Relaxed surfaces of Li2SrSiO4 (P3121)

Miller indices refer to the conventional cell with roughly a = 5.1 Å, c = 12.6 Å. A slab's termination, or an adsorbate's site, needn't be the most stable one. Unless it was free, the lattice is the bulk crystal's, which may come from another functional.

A (10-14) slab (30 Li, 60 O, 15 Si and 15 Sr atoms), relaxed in r2SCAN+rVV10 with the first 40 atoms held:
120
Lattice="4.9951 0 0 0 21.2875 0 0 0 28.4022" pbc="T T F"
Sr 3.954 15.196 11.892
Li 1.862 17.04 11.907
O 0.94 18.731 11.953
O 2.923 10.885 12.491
O 3.693 20.225 12.458
O 4.841 12.835 12.669
O 1.456 15.29 12.739
O 3.63 17.6 12.66
O 3.953 5.078 13.143
O 1.132 2.768 13.223
O 2.344 7.533 13.213
O 1.195 0.143 13.424
O 0.426 9.483 13.391
O 3.437 1.637 13.929
Li 4.36 3.328 13.976
Sr 1.456 5.172 13.991
Si 1.802 1.523 14.063
Li 4.336 21.14 14.053
Si 1.39 8.426 14.201
Li 3.792 10.181 14.15
Sr 2.082 19.07 14.201
Li 3.792 6.671 14.252
Si 1.802 15.328 14.34
Li 4.336 16.999 14.349
Sr 1.456 11.68 14.412
Li 4.36 13.523 14.426
O 3.437 15.215 14.473
O 0.426 7.369 15.011
O 1.195 16.709 14.978
O 2.344 9.319 15.189
O 1.132 14.084 15.179
O 3.953 11.774 15.259
O 1.456 1.562 15.663
O 4.841 4.017 15.733
O 3.63 20.539 15.743
O 2.923 5.967 15.911
O 3.693 17.914 15.944
O 0.94 19.408 16.449
Sr 3.954 1.655 16.51
Li 1.862 21.1 16.495
Li 4.921 1.606 8.062
O 2.346 14.532 8.184
O 1.353 9.923 8.394
Li 4.098 14.879 8.536
O 0.441 16.578 8.524
O 1.455 2.426 8.595
O 1.365 7.072 8.571
O 1.213 21.008 8.887
O 3.633 0.873 9.047
Li 4.627 10 8.983
Li 4.567 7.137 9.107
Si 1.897 8.547 9.086
O 3.525 8.612 9.107
Sr 1.592 12.261 9.095
Sr 2.081 4.814 9.22
Si 1.467 15.462 9.167
Li 4.42 20.592 9.197
Si 2.052 1.089 9.319
Li 3.998 17.164 9.43
Sr 1.542 18.679 9.45
O 0.442 14.453 9.972
O 2.481 16.374 10.117
O 4.022 18.883 10.174
O 4.763 11.17 10.573
O 3.674 6.241 10.668
O 1.413 8.581 10.691
O 1.893 1.233 10.943
O 3.665 3.642 10.903
O 2.835 13.04 10.991
O 0.955 5.04 11.38
Li 1.836 6.833 11.413
Si 4.307 5.002 11.536
Sr 3.917 8.666 11.539
Sr 4.465 1.412 11.585
Li 1.952 3.141 11.607
Li 1.278 10.181 11.711
Si 3.855 11.973 11.683
Li 1.257 13.714 11.683
Si 4.306 18.862 11.832
Li 1.983 20.879 11.897
Li 1.983 17.26 16.505
Si 4.306 19.277 16.57
Li 1.257 3.138 16.719
Si 3.855 4.879 16.719
Li 1.278 6.67 16.692
Li 1.952 13.711 16.795
Sr 4.465 15.439 16.817
Sr 3.917 8.185 16.863
Si 4.307 11.85 16.866
Li 1.836 10.019 16.99
O 0.955 11.812 17.022
O 2.835 3.811 17.411
O 3.665 13.21 17.499
O 1.893 15.619 17.459
O 1.413 8.27 17.712
O 3.674 10.611 17.735
O 4.763 5.682 17.829
O 4.022 19.257 18.228
O 2.481 0.478 18.285
O 0.442 2.399 18.43
Sr 1.542 19.46 18.952
Li 3.998 20.976 18.972
Si 2.052 15.763 19.083
Si 1.467 1.39 19.236
Sr 2.081 12.038 19.182
Li 4.42 17.547 19.205
Sr 1.592 4.591 19.307
O 3.525 8.239 19.295
Si 1.897 8.305 19.316
Li 4.567 9.715 19.295
Li 4.627 6.851 19.419
O 3.633 15.978 19.355
O 1.213 17.131 19.515
O 1.365 9.78 19.831
O 1.455 14.425 19.807
O 0.441 0.274 19.879
Li 4.098 1.973 19.866
O 1.353 6.928 20.008
O 2.346 2.319 20.218
Li 4.921 15.246 20.34

A (10-14) slab (42 Li, 84 O, 21 Si and 21 Sr atoms), relaxed in r2SCAN+rVV10 with the first 62 atoms held:
168
Lattice="4.9951 0 0 0 21.2875 0 0 0 33.4416" pbc="T T F"
O 3.437 1.637 13.929
Li 4.36 3.328 13.976
Sr 1.456 5.172 13.991
Si 1.802 1.523 14.063
Li 4.336 21.14 14.053
Si 1.39 8.426 14.201
Li 3.792 10.181 14.15
Sr 2.082 19.07 14.201
Li 3.792 6.671 14.252
Si 1.802 15.328 14.34
Li 4.336 16.999 14.349
Sr 1.456 11.68 14.412
Li 4.36 13.523 14.426
O 3.437 15.215 14.473
O 0.426 7.369 15.011
O 1.195 16.709 14.978
O 2.344 9.319 15.189
O 1.132 14.084 15.179
O 3.953 11.774 15.259
O 1.456 1.562 15.663
O 4.841 4.017 15.733
O 3.63 20.539 15.743
O 2.923 5.967 15.911
O 3.693 17.914 15.944
O 0.94 19.408 16.449
Sr 3.954 1.655 16.51
Li 1.862 21.1 16.495
Li 1.838 17.624 16.573
Si 4.3 19.295 16.582
Si 3.888 4.91 16.721
Li 1.295 6.664 16.67
Sr 4.58 15.553 16.721
Li 1.295 3.155 16.771
Sr 3.954 8.164 16.931
Li 1.862 10.007 16.946
Si 4.3 11.812 16.859
Li 1.838 13.483 16.869
O 0.94 11.699 16.993
O 2.923 3.852 17.53
O 3.693 13.193 17.498
O 4.841 5.802 17.709
O 3.63 10.567 17.699
O 1.456 8.257 17.779
O 3.953 19.333 18.182
O 2.344 0.5 18.253
O 1.132 17.023 18.262
O 0.426 2.45 18.431
O 1.195 14.397 18.464
O 3.437 15.892 18.968
Li 4.36 17.583 19.015
Sr 1.456 19.427 19.03
Li 4.336 14.108 19.092
Si 1.802 15.778 19.102
Si 1.39 1.393 19.24
Li 3.792 3.148 19.19
Sr 2.082 12.037 19.24
Li 3.792 20.926 19.291
Si 1.802 8.296 19.379
Li 4.336 9.966 19.389
Sr 1.456 4.647 19.451
Li 4.36 6.491 19.466
O 3.437 8.182 19.513
Li 4.968 1.531 8.075
O 2.361 14.496 8.188
O 1.376 9.911 8.402
Li 4.111 14.908 8.505
O 0.457 16.547 8.509
O 1.46 2.439 8.623
O 1.388 7.064 8.564
O 1.215 21.041 8.815
Li 4.652 9.982 8.995
O 3.639 0.884 9.08
Li 4.586 7.122 9.087
Si 1.92 8.532 9.09
O 3.547 8.602 9.115
Sr 1.611 12.243 9.088
Sr 2.111 4.791 9.199
Si 1.485 15.441 9.162
Li 4.442 20.604 9.181
Si 2.054 1.091 9.331
Sr 1.597 18.694 9.34
Li 4.055 17.141 9.497
O 0.458 14.435 9.977
O 2.509 16.346 10.102
O 4.056 18.912 10.077
O 3.7 6.223 10.64
O 4.787 11.15 10.575
O 1.436 8.559 10.695
O 3.654 3.627 10.914
O 1.86 1.192 10.958
O 2.829 12.985 11.027
O 0.975 5.005 11.349
Li 1.852 6.799 11.397
Si 4.328 4.985 11.513
Sr 3.943 8.619 11.548
Sr 4.44 1.4 11.589
Li 1.924 3.138 11.62
Li 1.305 10.155 11.712
Si 3.873 11.923 11.694
Li 1.259 13.701 11.675
Si 4.376 18.912 11.727
O 1.027 18.829 11.785
Sr 3.94 15.095 11.892
Li 1.916 17.049 11.878
Li 1.948 20.83 11.927
O 3.747 20.251 12.389
O 2.966 10.824 12.506
O 3.74 17.619 12.52
O 4.855 12.805 12.677
O 1.457 15.323 12.736
O 4.004 5.099 13.117
O 2.33 7.505 13.222
O 1.097 2.767 13.27
O 0.439 9.504 13.405
O 1.203 0.085 13.541
O 1.203 9.734 19.901
O 0.439 0.315 20.037
O 2.33 2.314 20.219
O 1.097 7.052 20.171
O 4.004 4.72 20.325
O 1.457 15.783 20.705
O 4.855 18.301 20.765
O 3.74 13.488 20.921
O 2.966 20.283 20.936
O 3.747 10.856 21.053
Li 1.948 10.277 21.515
Sr 3.94 16.011 21.55
Li 1.916 14.057 21.563
Si 4.376 12.195 21.714
O 1.027 12.278 21.656
Si 3.873 19.184 21.747
Li 1.305 20.951 21.729
Li 1.924 6.681 21.822
Li 1.259 17.406 21.766
Sr 3.943 1.2 21.893
Si 4.328 4.834 21.928
Sr 4.44 8.419 21.852
Li 1.852 3.02 22.045
O 0.975 4.814 22.092
O 2.829 18.122 22.414
O 3.654 6.192 22.528
O 1.86 8.627 22.483
O 1.436 1.26 22.746
O 3.7 3.596 22.802
O 4.787 19.956 22.866
O 2.509 14.761 23.339
O 4.056 12.195 23.364
O 0.458 16.671 23.464
Li 4.055 13.965 23.944
Si 2.054 8.728 24.111
Sr 1.597 12.413 24.101
Sr 2.111 5.028 24.242
O 3.547 1.218 24.327
Li 4.442 10.502 24.26
Si 1.485 15.666 24.279
Si 1.92 1.287 24.352
Li 4.586 2.697 24.355
O 3.639 8.935 24.362
Sr 1.611 18.863 24.353
Li 4.652 21.124 24.447
O 1.215 10.065 24.626
O 1.46 7.38 24.818
O 1.388 2.755 24.878
O 0.457 14.559 24.932
Li 4.111 16.199 24.937
O 1.376 21.195 25.04
O 2.361 16.61 25.254
Li 4.968 8.288 25.367
